Relaxed structures from a DFT study of a free-standing 0.92 nm diameter [110] nanowire of TaP (I41md); 20 atoms per repeat

They can include metastable forms, forms that only their symmetry keeps from distorting, and reference structures, such as a clean host or a free molecule. Many lattices were held, and may come from another functional.

A wire (10 P and 10 Ta atoms), relaxed in PBEsol:
20
Lattice="4.702 0 0 0 19.1 0 0 -9.55 16.5411" pbc="T F F"
P 2.351 4.775 4.935
P 0.061 2.113 5.375
P 4.641 7.437 5.375
Ta 2.407 2.56 5.927
Ta 0 4.775 5.866
Ta 2.295 6.99 5.927
P 3.548 5.886 7.75
P 1.154 3.664 7.75
P 3.295 1.174 7.881
P 1.407 8.376 7.881
Ta 3.47 3.585 8.683
Ta 1.232 5.965 8.683
Ta 0.912 1.54 8.839
Ta 3.79 8.01 8.839
P 0 4.775 10.588
P 2.526 2.191 10.823
P 2.176 7.359 10.823
Ta 2.351 4.775 11.078
Ta 0.178 2.467 11.193
Ta 4.524 7.083 11.193

A wire (10 P and 10 Ta atoms), relaxed in r2SCAN:
20
Lattice="4.702 0 0 0 19.1 0 0 -9.55 16.5411" pbc="T F F"
P 2.351 4.775 4.877
P 0.079 2.14 5.236
P 4.624 7.41 5.236
Ta 0 4.775 5.843
Ta 2.408 2.555 5.887
Ta 2.294 6.995 5.887
P 1.123 3.645 7.749
P 3.579 5.905 7.749
P 3.217 1.16 7.878
P 1.485 8.39 7.878
Ta 3.439 3.593 8.715
Ta 1.263 5.957 8.715
Ta 0.841 1.478 8.806
Ta 3.861 8.072 8.806
P 0 4.775 10.709
P 2.5 2.149 11.035
P 2.202 7.401 11.035
Ta 0.165 2.428 11.123
Ta 2.351 4.775 11.123
Ta 4.537 7.122 11.123
